Relaxed structures: Im-3m Mo(110) on Pmn21 WTe2(001)

9 cells of Mo(110) on 3 of WTe2(001), with [3-31] along [110]; the film is strained by +4.9% and −0.5% in the plane and −1.6% along its normal. The learned potential PET-MAD placed the film on the substrate, for up to three pairs of terminations. DFT then relaxed up to 6 Å on each side of the interface, with the rest of the substrate held and the rest of the film rigid, and the same atoms of each slab alone.

The interface (Mo54Te24W12), relaxed in r2SCAN+rVV10:
90
Lattice="3.4966 6.2794 0 -6.9933 6.2794 0 0 0 38.4" pbc="T T F"
Te -1.74 1.878 7.03
Te -5.237 8.157 7.03
Te -1.74 8.157 7.03
Te -3.493 4.989 7.638
Te 0.004 4.989 7.638
Te -3.493 11.268 7.638
W 0.007 2.506 9.005
W -3.49 8.785 9.005
W 0.007 8.785 9.005
W -5.247 6.552 9.217
W -1.75 6.552 9.217
W 1.747 6.552 9.217
Te -1.752 4.063 10.572
Te 1.744 4.063 10.572
Te -1.753 10.343 10.572
Te 0 0.895 11.194
Te -3.497 7.175 11.194
Te 0 7.175 11.194
Te -0.039 3.53 14.19
Te -3.546 3.475 14.284
Te -3.5 9.783 14.27
Te -5.307 6.678 14.816
Te 1.749 6.705 14.835
Te -1.807 6.686 14.87
W -1.727 2.912 16.215
W -5.318 9.163 16.182
W -1.79 9.139 16.293
W -3.625 5.138 16.398
W -0.006 5.15 16.351
W -3.523 11.412 16.427
Te -0.043 1.327 17.798
Te -3.623 7.624 17.838
Te 0.031 7.568 17.883
Te 1.674 4.464 18.336
Te -1.79 4.606 18.32
Te -1.795 10.759 18.419
Mo 0.113 1.329 20.665
Mo -1.771 6.224 20.742
Mo 0.914 6.985 20.686
Mo -4.138 8.204 20.667
Mo -1.429 8.963 20.699
Mo -3.764 11.086 20.724
Mo -2.201 3.383 20.761
Mo 0.522 4.077 20.78
Mo -4.505 5.545 20.786
Mo 1.675 3.045 22.833
Mo -0.651 5.177 22.84
Mo 2.093 5.866 22.824
Mo -5.693 6.558 22.845
Mo -2.984 7.259 22.833
Mo -0.249 7.944 22.829
Mo -2.589 10.016 22.81
Mo -1.024 2.352 22.862
Mo -3.359 4.447 22.851
Mo 0.133 1.314 25.02
Mo -2.193 3.409 25.017
Mo 0.53 4.107 25.021
Mo -4.535 5.501 25.012
Mo -1.808 6.201 25.021
Mo 0.905 6.896 25.021
Mo -4.132 8.295 25.02
Mo -1.424 8.991 25.019
Mo -3.758 11.082 25.015
Mo -1.033 2.361 27.21
Mo 1.687 3.059 27.21
Mo -3.364 4.455 27.21
Mo -0.645 5.152 27.21
Mo 2.075 5.85 27.21
Mo -5.695 6.548 27.21
Mo -2.976 7.245 27.21
Mo -0.256 7.943 27.21
Mo -2.587 10.036 27.21
Mo 0.137 1.316 29.424
Mo -2.194 3.409 29.424
Mo 0.526 4.107 29.424
Mo -4.525 5.503 29.424
Mo -1.805 6.2 29.424
Mo 0.914 6.898 29.424
Mo -4.136 8.293 29.424
Mo -1.417 8.991 29.424
Mo -3.748 11.084 29.424
Mo -1.028 2.364 31.477
Mo 1.691 3.061 31.477
Mo -3.359 4.457 31.477
Mo -0.64 5.155 31.477
Mo 2.08 5.852 31.477
Mo -5.69 6.55 31.477
Mo -2.971 7.248 31.477
Mo -0.251 7.945 31.477
Mo -2.582 10.039 31.477

The strained slab of Im-3m Mo(110) alone (Mo54), relaxed in r2SCAN+rVV10:
54
Lattice="3.4966 6.2794 0 -6.9933 6.2794 0 0 0 24" pbc="T T F"
Mo 0.085 1.3 6.628
Mo -2.246 3.394 6.628
Mo 0.474 4.091 6.628
Mo -4.577 5.487 6.628
Mo -1.858 6.184 6.628
Mo 0.862 6.882 6.628
Mo -4.189 8.278 6.628
Mo -1.469 8.975 6.628
Mo -3.8 11.069 6.628
Mo -1.081 2.348 8.688
Mo 1.639 3.045 8.688
Mo -3.412 4.441 8.688
Mo -0.692 5.138 8.688
Mo 2.028 5.836 8.688
Mo -5.743 6.534 8.688
Mo -3.023 7.231 8.688
Mo -0.304 7.929 8.688
Mo -2.635 10.022 8.688
Mo 0.085 1.3 10.888
Mo -2.247 3.393 10.888
Mo 0.473 4.091 10.888
Mo -4.578 5.486 10.888
Mo -1.858 6.184 10.888
Mo 0.861 6.882 10.888
Mo -4.189 8.277 10.888
Mo -1.47 8.975 10.888
Mo -3.801 11.068 10.888
Mo -1.081 2.347 13.075
Mo 1.639 3.045 13.075
Mo -3.412 4.44 13.075
Mo -0.692 5.138 13.075
Mo 2.028 5.836 13.075
Mo -5.743 6.534 13.075
Mo -3.023 7.231 13.075
Mo -0.303 7.929 13.075
Mo -2.634 10.022 13.075
Mo 0.09 1.302 15.29
Mo -2.241 3.395 15.29
Mo 0.478 4.093 15.29
Mo -4.572 5.488 15.29
Mo -1.853 6.186 15.29
Mo 0.867 6.884 15.29
Mo -4.184 8.279 15.29
Mo -1.464 8.977 15.29
Mo -3.795 11.07 15.29
Mo -1.076 2.35 17.343
Mo 1.644 3.047 17.343
Mo -3.407 4.443 17.343
Mo -0.687 5.14 17.343
Mo 2.032 5.838 17.343
Mo -5.738 6.536 17.343
Mo -3.018 7.234 17.343
Mo -0.299 7.931 17.343
Mo -2.63 10.024 17.343
